Relaxed structures from a DFT study of the fcc Cu(111) / ThSi2-type LaSi2(100) junction

They can include metastable forms and reference structures, such as a clean host or a free molecule. Learned potentials proposed many of the starting structures, and made any amorphous part.

The stack (Cu110La20Si40), relaxed in r2SCAN under constraints:
170
Lattice="8.9345 0 0 -0.3506 13.5281 0 0 0 33" pbc="T T F"
Cu 3.523 0.268 6.5
Cu 5.944 0.883 6.5
Cu 8.365 1.498 6.5
Cu 1.851 2.113 6.5
Cu 4.272 2.727 6.5
Cu 6.693 3.342 6.5
Cu 0.179 3.957 6.5
Cu 2.6 4.572 6.5
Cu 5.02 5.187 6.5
Cu 7.441 5.802 6.5
Cu 0.927 6.417 6.5
Cu 3.348 7.032 6.5
Cu 5.769 7.647 6.5
Cu 8.19 8.262 6.5
Cu 1.676 8.877 6.5
Cu 4.097 9.491 6.5
Cu 6.517 10.106 6.5
Cu 0.004 10.721 6.5
Cu 2.424 11.336 6.5
Cu 4.845 11.951 6.5
Cu 7.266 12.566 6.5
Cu 0.752 13.181 6.5
Cu 7.361 0.46 8.569
Cu 0.847 1.075 8.569
Cu 3.268 1.69 8.569
Cu 5.689 2.305 8.569
Cu 8.109 2.92 8.569
Cu 1.596 3.535 8.569
Cu 4.016 4.15 8.569
Cu 6.437 4.765 8.569
Cu -0.077 5.38 8.569
Cu 2.344 5.994 8.569
Cu 4.765 6.609 8.569
Cu 7.186 7.224 8.569
Cu 0.672 7.839 8.569
Cu 3.093 8.454 8.569
Cu 5.513 9.069 8.569
Cu 7.934 9.684 8.569
Cu 1.42 10.299 8.569
Cu 3.841 10.914 8.569
Cu 6.262 11.529 8.569
Cu -0.252 12.144 8.569
Cu 2.169 12.758 8.569
Cu 4.589 13.373 8.569
Cu 8.78 0.071 10.637
Cu 2.272 0.678 10.633
Cu 4.691 1.29 10.645
Cu 0.598 2.498 10.644
Cu 7.847 4.335 10.65
Cu 1.335 4.95 10.638
Cu 3.76 5.559 10.644
Cu 6.174 6.175 10.641
Cu 8.586 6.783 10.64
Cu 2.086 7.401 10.635
Cu 4.496 8.016 10.624
Cu 6.917 8.63 10.62
Cu 0.408 9.241 10.599
Cu 2.82 9.892 10.617
Cu 5.255 10.499 10.607
Cu 7.675 11.12 10.6
Cu 1.169 11.748 10.608
Cu 3.588 12.359 10.624
Cu 6.004 12.978 10.619
Cu 7.12 1.911 10.653
Cu 3.02 3.119 10.656
Cu 5.436 3.727 10.667
Cu 4.246 9.46 12.613
Cu 6.692 10.073 12.633
Cu 0.18 10.662 12.579
Cu 7.401 12.541 12.65
Cu 3.671 0.258 12.703
Cu 6.123 0.893 12.689
Cu 2.005 2.086 12.743
Cu 0.315 3.899 12.709
Cu 2.727 4.547 12.73
Cu 7.562 5.735 12.741
Cu 1.079 6.37 12.704
Cu 3.486 6.94 12.719
Cu 5.913 7.586 12.697
Cu 8.342 8.205 12.679
Cu 1.833 8.829 12.667
Cu 2.583 11.349 12.685
Cu 5.009 11.911 12.658
Cu 0.924 13.183 12.672
Cu 8.527 1.483 12.79
Cu 4.431 2.697 12.783
Cu 6.838 3.309 12.795
Cu 5.165 5.134 12.757
Cu -0.083 12.052 14.539
Cu 3.3 8.421 14.643
Cu 5.676 9.067 14.637
Cu 4.77 13.352 14.622
Cu 0.07 5.365 14.7
Cu 8.136 9.693 14.699
Cu 1.601 10.309 14.715
Cu 4.001 10.858 14.728
Cu 7.531 0.325 14.805
Cu 1.68 3.525 14.786
Cu 4.032 4.154 14.808
Cu 4.936 6.602 14.806
Cu 7.382 7.204 14.794
Cu 0.863 7.856 14.754
Cu 6.423 11.446 14.788
Cu 0.988 0.995 14.859
Cu 3.432 1.667 14.854
Cu 8.253 2.904 14.94
Cu 2.337 12.735 14.901
Cu 5.86 2.229 14.954
Cu 6.489 4.691 14.958
Cu 2.477 6.118 15.687
Si 0.172 6.715 16.723
Si 0.449 4.324 16.809
Si 2.461 0.899 16.879
Si 6.952 1.043 16.933
Si 2.753 3.279 16.857
Si 4.894 4.502 16.935
Si 7.064 3.37 17.015
Si 4.47 6.802 17.078
La 6.803 8.912 17.302
La 2.339 8.982 17.308
La -0.057 12.34 17.287
La 4.471 12.351 17.295
Si 2.562 -0.001 19.2
Si 7.027 0.009 19.238
La 0.311 2.215 19.153
La 4.767 2.206 19.188
La 2.419 5.54 19.203
La 6.901 5.573 19.206
Si 0.159 7.74 19.187
Si 4.608 7.792 19.289
Si 0.08 10.073 19.329
Si 4.537 10.109 19.334
Si 6.733 11.206 19.325
Si 2.262 11.213 19.353
Si 2.561 1.062 21.402
Si 7.034 1.076 21.414
Si 2.483 3.373 21.382
Si 6.956 3.389 21.375
Si 0.23 4.395 21.366
Si 4.692 4.386 21.368
Si 0.161 6.712 21.412
Si 4.617 6.698 21.436
La 2.35 8.944 21.445
La 6.827 8.942 21.439
La 0.005 12.364 21.433
La 4.477 12.368 21.44
La 0.295 2.196 23.558
La 4.762 2.196 23.558
La 2.416 5.591 23.558
La 6.883 5.591 23.558
Si 0.147 7.813 23.558
Si 4.614 7.813 23.558
Si 0.076 10.136 23.558
Si 4.543 10.136 23.558
Si 2.284 11.178 23.558
Si 6.752 11.178 23.558
Si 2.214 13.501 23.558
Si 6.681 13.501 23.558
Si 2.555 1.049 25.745
Si 7.023 1.049 25.745
Si 2.485 3.372 25.745
Si 6.952 3.372 25.745
Si 0.226 4.414 25.745
Si 4.693 4.414 25.745
Si 0.155 6.737 25.745
Si 4.623 6.737 25.745
La 2.353 8.96 25.745
La 6.82 8.96 25.745
La 0.007 12.355 25.745
La 4.474 12.355 25.745

The stack (Cu110La20Si40), relaxed in r2SCAN under constraints:
170
Lattice="8.9345 0 0 -0.3506 13.5281 0 0 0 33" pbc="T T F"
Cu 3.523 0.268 6.5
Cu 5.944 0.883 6.5
Cu 8.365 1.498 6.5
Cu 1.851 2.113 6.5
Cu 4.272 2.727 6.5
Cu 6.693 3.342 6.5
Cu 0.179 3.957 6.5
Cu 2.6 4.572 6.5
Cu 5.02 5.187 6.5
Cu 7.441 5.802 6.5
Cu 0.927 6.417 6.5
Cu 3.348 7.032 6.5
Cu 5.769 7.647 6.5
Cu 8.19 8.262 6.5
Cu 1.676 8.877 6.5
Cu 4.097 9.491 6.5
Cu 6.517 10.106 6.5
Cu 0.004 10.721 6.5
Cu 2.424 11.336 6.5
Cu 4.845 11.951 6.5
Cu 7.266 12.566 6.5
Cu 0.752 13.181 6.5
Cu 7.361 0.46 8.569
Cu 0.847 1.075 8.569
Cu 3.268 1.69 8.569
Cu 5.689 2.305 8.569
Cu 8.109 2.92 8.569
Cu 1.596 3.535 8.569
Cu 4.016 4.15 8.569
Cu 6.437 4.765 8.569
Cu -0.077 5.38 8.569
Cu 2.344 5.994 8.569
Cu 4.765 6.609 8.569
Cu 7.186 7.224 8.569
Cu 0.672 7.839 8.569
Cu 3.093 8.454 8.569
Cu 5.513 9.069 8.569
Cu 7.934 9.684 8.569
Cu 1.42 10.299 8.569
Cu 3.841 10.914 8.569
Cu 6.262 11.529 8.569
Cu -0.252 12.144 8.569
Cu 2.169 12.758 8.569
Cu 4.589 13.373 8.569
Cu 2.275 0.656 10.647
Cu 0.595 2.484 10.65
Cu 5.436 3.709 10.645
Cu 1.324 4.934 10.645
Cu 3.752 5.549 10.631
Cu 6.166 6.169 10.607
Cu 8.586 6.788 10.612
Cu 2.074 7.397 10.593
Cu 4.487 8.043 10.615
Cu 6.929 8.664 10.594
Cu 0.411 9.279 10.594
Cu 2.84 9.904 10.604
Cu 5.256 10.511 10.628
Cu 7.673 11.143 10.623
Cu 1.173 11.756 10.633
Cu 3.598 12.363 10.627
Cu 6.019 12.974 10.648
Cu 8.793 0.067 10.666
Cu 4.697 1.277 10.666
Cu 7.115 1.889 10.685
Cu 3.017 3.106 10.652
Cu 7.847 4.325 10.652
Cu 3.467 6.977 12.648
Cu 5.929 7.623 12.578
Cu 8.354 8.229 12.624
Cu 1.843 8.82 12.575
Cu 0.144 10.702 12.631
Cu 3.688 0.233 12.745
Cu 2.009 2.055 12.723
Cu 0.308 3.866 12.732
Cu 2.736 4.524 12.734
Cu 5.165 5.107 12.685
Cu 7.574 5.758 12.678
Cu 1.072 6.363 12.667
Cu 4.238 9.479 12.694
Cu 6.677 10.074 12.657
Cu 2.613 11.339 12.666
Cu 5.005 11.933 12.699
Cu 7.451 12.583 12.727
Cu 6.123 0.85 12.781
Cu 8.52 1.47 12.823
Cu 4.429 2.7 12.766
Cu 6.844 3.299 12.806
Cu 0.931 13.158 12.788
Cu 4.925 6.63 14.541
Cu 1.601 10.215 14.515
Cu 0.068 5.333 14.682
Cu 7.335 7.241 14.687
Cu 0.848 7.849 14.678
Cu 5.666 9 14.693
Cu 8.108 9.606 14.738
Cu 6.45 11.498 14.66
Cu 3.405 1.658 14.803
Cu 1.692 3.488 14.776
Cu 6.572 4.832 14.828
Cu 2.457 6.016 14.849
Cu 3.248 8.428 14.768
Cu -0.057 11.998 14.804
Cu 4.788 13.326 14.821
Cu 1.038 1.044 14.892
Cu 5.78 2.257 14.875
Cu 4.137 4.21 14.893
Cu 4.042 10.845 14.889
Cu 2.351 12.645 14.887
Cu 7.585 0.385 15.028
Cu 8.171 2.873 15.035
Si 4.523 1.145 16.846
Si 2.243 2.259 16.834
Si 2.271 4.64 16.812
Si 4.005 12.304 16.854
Si -0.013 1.239 17.034
Si 6.726 2.238 17.041
Si 8.511 12.439 17.032
Si 6.643 4.558 17.123
La -0.117 6.76 17.284
La 4.41 6.777 17.282
La 1.871 10.19 17.27
La 6.397 10.204 17.293
La 6.706 0.02 19.229
La 2.238 0.055 19.17
La -0.061 3.42 19.237
La 4.406 3.384 19.189
Si 2.154 5.584 19.174
Si 4.137 11.37 19.186
Si 6.603 5.627 19.308
Si 2.061 7.908 19.315
Si 6.523 7.943 19.329
Si -0.234 9.032 19.324
Si 4.221 9.049 19.322
Si 8.624 11.357 19.269
Si -0.016 1.217 21.387
Si 4.441 1.207 21.381
Si 2.198 2.229 21.379
Si 6.658 2.215 21.386
Si 2.134 4.548 21.407
Si 6.587 4.528 21.442
La -0.133 6.773 21.446
La 4.324 6.78 21.44
La 1.963 10.186 21.435
La 6.427 10.195 21.443
Si -0.297 12.431 21.43
Si 4.156 12.418 21.406
La 2.259 0.022 23.565
La 6.726 0.022 23.565
La -0.087 3.417 23.565
La 4.381 3.417 23.565
Si 2.111 5.64 23.565
Si 6.578 5.64 23.565
Si 2.04 7.963 23.565
Si 6.508 7.963 23.565
Si -0.218 9.005 23.565
Si 4.249 9.005 23.565
Si -0.289 11.328 23.565
Si 4.178 11.328 23.565
Si -0.018 1.199 25.752
Si 4.449 1.199 25.752
Si 2.191 2.241 25.752
Si 6.658 2.241 25.752
Si 2.12 4.564 25.752
Si 6.587 4.564 25.752
La -0.15 6.786 25.752
La 4.317 6.786 25.752
La 1.972 10.181 25.752
La 6.439 10.181 25.752
Si -0.298 12.404 25.752
Si 4.169 12.404 25.752

The stack (Cu110La20Si40), relaxed in r2SCAN under constraints:
170
Lattice="8.9345 0 0 -0.3506 13.5281 0 0 0 33" pbc="T T F"
Cu 3.523 0.268 6.5
Cu 5.944 0.883 6.5
Cu 8.365 1.498 6.5
Cu 1.851 2.113 6.5
Cu 4.272 2.727 6.5
Cu 6.693 3.342 6.5
Cu 0.179 3.957 6.5
Cu 2.6 4.572 6.5
Cu 5.02 5.187 6.5
Cu 7.441 5.802 6.5
Cu 0.927 6.417 6.5
Cu 3.348 7.032 6.5
Cu 5.769 7.647 6.5
Cu 8.19 8.262 6.5
Cu 1.676 8.877 6.5
Cu 4.097 9.491 6.5
Cu 6.517 10.106 6.5
Cu 0.004 10.721 6.5
Cu 2.424 11.336 6.5
Cu 4.845 11.951 6.5
Cu 7.266 12.566 6.5
Cu 0.752 13.181 6.5
Cu 7.361 0.46 8.569
Cu 0.847 1.075 8.569
Cu 3.268 1.69 8.569
Cu 5.689 2.305 8.569
Cu 8.109 2.92 8.569
Cu 1.596 3.535 8.569
Cu 4.016 4.15 8.569
Cu 6.437 4.765 8.569
Cu -0.077 5.38 8.569
Cu 2.344 5.994 8.569
Cu 4.765 6.609 8.569
Cu 7.186 7.224 8.569
Cu 0.672 7.839 8.569
Cu 3.093 8.454 8.569
Cu 5.513 9.069 8.569
Cu 7.934 9.684 8.569
Cu 1.42 10.299 8.569
Cu 3.841 10.914 8.569
Cu 6.262 11.529 8.569
Cu -0.252 12.144 8.569
Cu 2.169 12.758 8.569
Cu 4.589 13.373 8.569
Cu 8.768 0.013 10.632
Cu 2.248 0.632 10.61
Cu 4.668 1.25 10.613
Cu 7.09 1.859 10.593
Cu 0.569 2.508 10.615
Cu 3.011 3.125 10.593
Cu 5.428 3.742 10.595
Cu 7.857 4.367 10.604
Cu 1.338 4.975 10.626
Cu 3.755 5.605 10.621
Cu 6.187 6.219 10.635
Cu 8.612 6.826 10.628
Cu 2.099 7.438 10.646
Cu 6.939 8.647 10.646
Cu 1.166 11.701 10.644
Cu 5.988 12.925 10.645
Cu 4.523 8.06 10.663
Cu 0.426 9.269 10.666
Cu 2.844 9.88 10.682
Cu 5.258 10.477 10.651
Cu 7.68 11.098 10.65
Cu 3.577 12.317 10.651
Cu 8.489 1.443 12.649
Cu 2.01 2.085 12.581
Cu 4.437 2.689 12.625
Cu 6.861 3.282 12.573
Cu 5.157 5.161 12.636
Cu 3.659 0.215 12.686
Cu 6.087 0.824 12.668
Cu 0.323 3.946 12.695
Cu 2.759 4.531 12.651
Cu 7.624 5.8 12.667
Cu 1.081 6.396 12.695
Cu 3.532 7.042 12.717
Cu 8.35 8.224 12.745
Cu 6.668 10.043 12.72
Cu 4.968 11.859 12.735
Cu 7.401 12.514 12.731
Cu 0.896 13.094 12.688
Cu 5.942 7.619 12.79
Cu 1.85 8.838 12.781
Cu 4.248 9.457 12.821
Cu 0.153 10.692 12.762
Cu 2.572 11.287 12.799
Cu 1.014 1.087 14.549
Cu 6.614 4.675 14.518
Cu 2.526 5.953 14.638
Cu 3.418 1.696 14.678
Cu 5.867 2.313 14.676
Cu 1.749 3.462 14.7
Cu 4.185 4.062 14.746
Cu 4.748 13.325 14.708
Cu 7.484 0.49 14.827
Cu 8.268 2.901 14.761
Cu 4.951 6.453 14.81
Cu 0.864 7.788 14.827
Cu 8.061 9.65 14.801
Cu 6.356 11.474 14.761
Cu 2.311 12.808 14.833
Cu 0.119 5.316 14.899
Cu 7.358 7.111 14.88
Cu 5.696 9.029 14.903
Cu 1.501 10.247 14.863
Cu -0.139 12.203 14.902
Cu 3.309 8.358 15.023
Cu 3.898 10.845 15.016
Si 0.246 9.194 16.847
Si 6.896 10.303 16.832
Si 6.857 12.687 16.792
Si 0.047 6.824 16.862
Si 4.565 6.979 17.018
Si 4.624 9.306 17.031
Si 2.432 10.323 17.025
Si 2.302 12.641 17.147
La 0.434 1.311 17.282
La 4.847 1.297 17.29
La 2.444 4.742 17.29
La 6.847 4.719 17.274
Si 7.125 0.114 19.171
Si 0.183 5.901 19.188
La 2.399 8.087 19.224
La 6.866 8.118 19.169
La 0.09 11.446 19.193
La 4.562 11.485 19.235
Si 2.638 0.169 19.32
Si 7.034 2.441 19.317
Si 2.557 2.484 19.328
Si 0.263 3.581 19.325
Si 4.738 3.572 19.327
Si 4.664 5.898 19.264
La 0.362 1.317 21.442
La 4.841 1.312 21.446
La 2.469 4.733 21.443
La 6.938 4.725 21.435
Si 0.199 6.956 21.407
Si 4.679 6.969 21.429
Si 0.131 9.272 21.382
Si 4.609 9.283 21.387
Si 2.347 10.279 21.383
Si 6.821 10.294 21.379
Si 2.276 12.591 21.446
Si 6.756 12.612 21.408
Si 2.619 0.177 23.565
Si 7.086 0.177 23.565
Si 2.548 2.5 23.565
Si 7.015 2.5 23.565
Si 0.289 3.542 23.565
Si 4.757 3.542 23.565
Si 0.219 5.865 23.565
Si 4.686 5.865 23.565
La 2.416 8.088 23.565
La 6.884 8.088 23.565
La 0.071 11.483 23.565
La 4.538 11.483 23.565
La 0.358 1.324 25.752
La 4.825 1.324 25.752
La 2.479 4.719 25.752
La 6.947 4.719 25.752
Si 0.21 6.941 25.752
Si 4.677 6.941 25.752
Si 0.139 9.264 25.752
Si 4.606 9.264 25.752
Si 2.348 10.306 25.752
Si 6.815 10.306 25.752
Si 2.277 12.629 25.752
Si 6.744 12.629 25.752

The stack (Cu109La20Si40), relaxed in r2SCAN under constraints:
169
Lattice="8.9345 0 0 -0.3506 13.5281 0 0 0 33" pbc="T T F"
Cu 3.523 0.268 6.5
Cu 5.944 0.883 6.5
Cu 8.365 1.498 6.5
Cu 1.851 2.113 6.5
Cu 4.272 2.727 6.5
Cu 6.693 3.342 6.5
Cu 0.179 3.957 6.5
Cu 2.6 4.572 6.5
Cu 5.02 5.187 6.5
Cu 7.441 5.802 6.5
Cu 0.927 6.417 6.5
Cu 3.348 7.032 6.5
Cu 5.769 7.647 6.5
Cu 8.19 8.262 6.5
Cu 1.676 8.877 6.5
Cu 4.097 9.491 6.5
Cu 6.517 10.106 6.5
Cu 0.004 10.721 6.5
Cu 2.424 11.336 6.5
Cu 4.845 11.951 6.5
Cu 7.266 12.566 6.5
Cu 0.752 13.181 6.5
Cu 7.361 0.46 8.569
Cu 0.847 1.075 8.569
Cu 3.268 1.69 8.569
Cu 5.689 2.305 8.569
Cu 8.109 2.92 8.569
Cu 1.596 3.535 8.569
Cu 4.016 4.15 8.569
Cu 6.437 4.765 8.569
Cu -0.077 5.38 8.569
Cu 2.344 5.994 8.569
Cu 4.765 6.609 8.569
Cu 7.186 7.224 8.569
Cu 0.672 7.839 8.569
Cu 3.093 8.454 8.569
Cu 5.513 9.069 8.569
Cu 7.934 9.684 8.569
Cu 1.42 10.299 8.569
Cu 3.841 10.914 8.569
Cu 6.262 11.529 8.569
Cu -0.252 12.144 8.569
Cu 2.169 12.758 8.569
Cu 4.589 13.373 8.569
Cu 2.27 0.662 10.641
Cu 7.119 1.879 10.635
Cu 5.435 3.711 10.634
Cu 7.857 4.339 10.641
Cu 1.339 4.935 10.638
Cu 3.752 5.55 10.638
Cu 6.164 6.17 10.636
Cu 8.587 6.786 10.624
Cu 2.071 7.393 10.596
Cu 4.492 8.019 10.605
Cu 6.911 8.654 10.614
Cu 0.397 9.276 10.604
Cu 2.843 9.893 10.59
Cu 5.262 10.508 10.608
Cu 7.674 11.136 10.64
Cu 1.168 11.737 10.62
Cu 3.593 12.364 10.626
Cu 8.775 0.036 10.664
Cu 4.702 1.293 10.652
Cu 0.599 2.494 10.661
Cu 3.016 3.11 10.675
Cu 6.02 12.974 10.657
Cu 8.302 8.224 12.637
Cu 1.837 8.848 12.554
Cu 4.27 9.459 12.621
Cu 3.722 0.273 12.699
Cu 8.529 1.438 12.738
Cu 6.851 3.277 12.693
Cu 0.329 3.926 12.744
Cu 5.145 5.089 12.698
Cu 7.574 5.758 12.721
Cu 1.06 6.334 12.67
Cu 3.479 6.979 12.656
Cu 5.91 7.603 12.654
Cu 6.674 10.105 12.683
Cu 0.147 10.711 12.674
Cu 2.597 11.305 12.652
Cu 5.013 11.898 12.673
Cu 0.913 13.141 12.708
Cu 6.137 0.852 12.764
Cu 2.027 2.061 12.763
Cu 4.427 2.696 12.797
Cu 2.745 4.521 12.783
Cu 7.399 12.509 12.84
Cu 0.836 7.86 14.522
Cu 4.904 6.536 14.646
Cu 3.239 8.47 14.648
Cu 1.561 10.22 14.647
Cu 6.516 4.698 14.729
Cu 5.68 9.073 14.685
Cu 8.076 9.684 14.726
Cu 4.023 10.822 14.726
Cu 2.431 12.741 14.672
Cu 4.877 13.191 14.722
Cu 1.056 1.015 14.812
Cu 8.234 2.9 14.767
Cu 1.665 3.484 14.836
Cu 2.478 6.057 14.793
Cu 7.286 7.249 14.815
Cu 7.565 0.393 14.912
Cu 5.865 2.258 14.865
Cu 0.031 5.445 14.896
Cu -0.012 12.079 14.85
Cu 3.482 1.616 14.974
Cu 4.06 4.089 15.022
Si 0.361 2.322 16.809
Si 7.02 3.446 16.784
Si 7.018 5.832 16.759
Si -0.174 13.479 16.808
Si 4.602 0.074 16.874
La 6.57 11.329 16.905
Si 4.759 2.406 16.992
Si 2.564 3.397 17.004
Si 2.403 5.709 17.062
La 4.602 7.903 17.222
La 0.22 7.96 17.234
La 2.187 11.342 17.239
La 6.978 1.223 19.086
La 0.205 4.556 19.125
Si 6.887 6.782 19.108
Si -0.093 12.536 19.087
Si 4.466 12.525 19.124
La 2.516 1.167 19.15
La 4.683 4.588 19.176
Si 2.407 6.797 19.241
Si 6.782 9.117 19.184
Si -0.001 10.228 19.23
Si 4.532 10.208 19.205
Si 2.345 9.113 19.268
Si 0.313 0.059 21.314
Si 4.799 0.064 21.324
Si 0.247 2.376 21.302
Si 4.728 2.38 21.312
Si 2.467 3.381 21.299
Si 6.936 3.402 21.298
Si 6.874 5.723 21.328
La 6.703 11.36 21.341
Si 2.397 5.696 21.365
La 0.127 7.961 21.355
La 4.613 7.956 21.358
La 2.24 11.372 21.353
La 2.534 1.197 23.479
La 7.001 1.197 23.479
La 0.188 4.593 23.479
La 4.655 4.593 23.479
Si 2.386 6.815 23.479
Si 6.853 6.815 23.479
Si 2.315 9.138 23.479
Si 6.782 9.138 23.479
Si 0.056 10.18 23.479
Si 4.524 10.18 23.479
Si -0.014 12.503 23.479
Si 4.453 12.503 23.479
Si 0.328 0.051 25.665
Si 4.795 0.051 25.665
Si 0.257 2.374 25.665
Si 4.724 2.374 25.665
Si 2.465 3.416 25.665
Si 6.933 3.416 25.665
Si 2.395 5.739 25.665
Si 6.862 5.739 25.665
La 0.125 7.961 25.665
La 4.592 7.961 25.665
La 2.246 11.357 25.665
La 6.714 11.357 25.665

The stack (Cu110La20Si40), relaxed in r2SCAN under constraints:
170
Lattice="8.9345 0 0 -0.3506 13.5281 0 0 0 33" pbc="T T F"
Cu 3.523 0.268 6.5
Cu 5.944 0.883 6.5
Cu 8.365 1.498 6.5
Cu 1.851 2.113 6.5
Cu 4.272 2.727 6.5
Cu 6.693 3.342 6.5
Cu 0.179 3.957 6.5
Cu 2.6 4.572 6.5
Cu 5.02 5.187 6.5
Cu 7.441 5.802 6.5
Cu 0.927 6.417 6.5
Cu 3.348 7.032 6.5
Cu 5.769 7.647 6.5
Cu 8.19 8.262 6.5
Cu 1.676 8.877 6.5
Cu 4.097 9.491 6.5
Cu 6.517 10.106 6.5
Cu 0.004 10.721 6.5
Cu 2.424 11.336 6.5
Cu 4.845 11.951 6.5
Cu 7.266 12.566 6.5
Cu 0.752 13.181 6.5
Cu 7.361 0.46 8.569
Cu 0.847 1.075 8.569
Cu 3.268 1.69 8.569
Cu 5.689 2.305 8.569
Cu 8.109 2.92 8.569
Cu 1.596 3.535 8.569
Cu 4.016 4.15 8.569
Cu 6.437 4.765 8.569
Cu -0.077 5.38 8.569
Cu 2.344 5.994 8.569
Cu 4.765 6.609 8.569
Cu 7.186 7.224 8.569
Cu 0.672 7.839 8.569
Cu 3.093 8.454 8.569
Cu 5.513 9.069 8.569
Cu 7.934 9.684 8.569
Cu 1.42 10.299 8.569
Cu 3.841 10.914 8.569
Cu 6.262 11.529 8.569
Cu -0.252 12.144 8.569
Cu 2.169 12.758 8.569
Cu 4.589 13.373 8.569
Cu 8.78 0.03 10.64
Cu 2.251 0.643 10.613
Cu 4.676 1.259 10.61
Cu 7.103 1.865 10.6
Cu 0.578 2.517 10.623
Cu 3.013 3.128 10.609
Cu 5.438 3.741 10.595
Cu 7.867 4.366 10.606
Cu 1.345 4.99 10.642
Cu 3.759 5.595 10.622
Cu 6.194 6.21 10.63
Cu 8.622 6.83 10.639
Cu 4.529 8.035 10.626
Cu 6.942 8.642 10.644
Cu 5.266 10.475 10.621
Cu 1.158 11.712 10.648
Cu 3.579 12.324 10.622
Cu 6.005 12.942 10.621
Cu 2.093 7.445 10.669
Cu 0.428 9.28 10.693
Cu 2.835 9.87 10.657
Cu 7.679 11.101 10.655
Cu 2.007 2.09 12.605
Cu 4.458 2.708 12.624
Cu 6.877 3.283 12.581
Cu 5.169 5.156 12.645
Cu 3.671 0.211 12.663
Cu 6.098 0.833 12.67
Cu 8.522 1.461 12.68
Cu 0.342 3.971 12.702
Cu 2.768 4.543 12.679
Cu 7.629 5.799 12.658
Cu 3.53 7.026 12.694
Cu 4.264 9.408 12.689
Cu 6.671 10.027 12.717
Cu 2.554 11.28 12.719
Cu 4.999 11.882 12.656
Cu 7.43 12.533 12.711
Cu 0.908 13.12 12.721
Cu 1.091 6.42 12.76
Cu 5.948 7.609 12.774
Cu 8.364 8.232 12.763
Cu 0.151 10.716 12.806
Cu 1.842 8.861 12.858
Cu 6.627 4.668 14.527
Cu 3.441 1.709 14.601
Cu 1.062 1.083 14.663
Cu 5.887 2.311 14.714
Cu 8.293 2.922 14.743
Cu 1.766 3.484 14.732
Cu 2.558 5.984 14.685
Cu 3.942 10.742 14.655
Cu 6.444 11.479 14.673
Cu 4.781 13.349 14.73
Cu 7.522 0.464 14.777
Cu 4.189 4.076 14.803
Cu 4.965 6.469 14.794
Cu 7.349 7.122 14.836
Cu 8.068 9.646 14.815
Cu 2.358 12.768 14.816
Cu 0.099 5.353 14.914
Cu 5.68 8.991 14.93
Cu 0.858 7.815 14.973
Cu 3.272 8.377 14.952
Cu 1.518 10.266 15.022
Cu -0.047 12.216 15.035
Si 3.866 12.035 16.501
Si 6.361 12.784 16.71
Si 6.712 10.363 16.773
Si 8.641 7.011 16.923
Si 4.218 7.154 16.887
Si 4.311 9.594 16.931
Si 0.084 9.407 16.955
Si 1.612 12.593 17.106
La 4.355 1.489 17.32
La 8.885 1.481 17.328
La 2.065 4.905 17.322
La 6.495 4.877 17.283
La 2.026 8.307 19.131
Si 2.172 0.314 19.239
Si 6.657 0.298 19.236
Si 4.271 6.109 19.201
Si 8.745 6.076 19.213
La 6.46 8.29 19.153
Si 6.591 2.625 19.346
Si 4.317 3.769 19.348
La 8.557 11.614 19.26
Si 2.13 2.65 19.368
Si 8.785 3.753 19.354
La 4.103 11.653 19.389
Si 4.269 7.116 21.42
Si 8.734 7.124 21.417
Si 4.183 9.418 21.434
Si 8.646 9.431 21.407
Si 6.391 10.449 21.403
Si 1.907 10.453 21.396
Si 1.838 12.776 21.449
La 4.395 1.492 21.47
La 8.869 1.482 21.451
La 2.062 4.915 21.458
La 6.529 4.9 21.453
Si 6.322 12.774 21.458
Si 2.197 0.344 23.586
Si 6.664 0.344 23.586
Si 2.126 2.667 23.586
Si 6.594 2.667 23.586
Si 4.335 3.709 23.586
Si 8.802 3.709 23.586
Si 4.264 6.032 23.586
Si 8.731 6.032 23.586
La 1.995 8.254 23.586
La 6.462 8.254 23.586
La 4.116 11.65 23.586
La 8.583 11.65 23.586
La 4.404 1.49 25.773
La 8.871 1.49 25.773
La 2.058 4.886 25.773
La 6.525 4.886 25.773
Si 4.255 7.108 25.773
Si 8.723 7.108 25.773
Si 4.185 9.431 25.773
Si 8.652 9.431 25.773
Si 1.926 10.473 25.773
Si 6.393 10.473 25.773
Si 1.855 12.796 25.773
Si 6.322 12.796 25.773
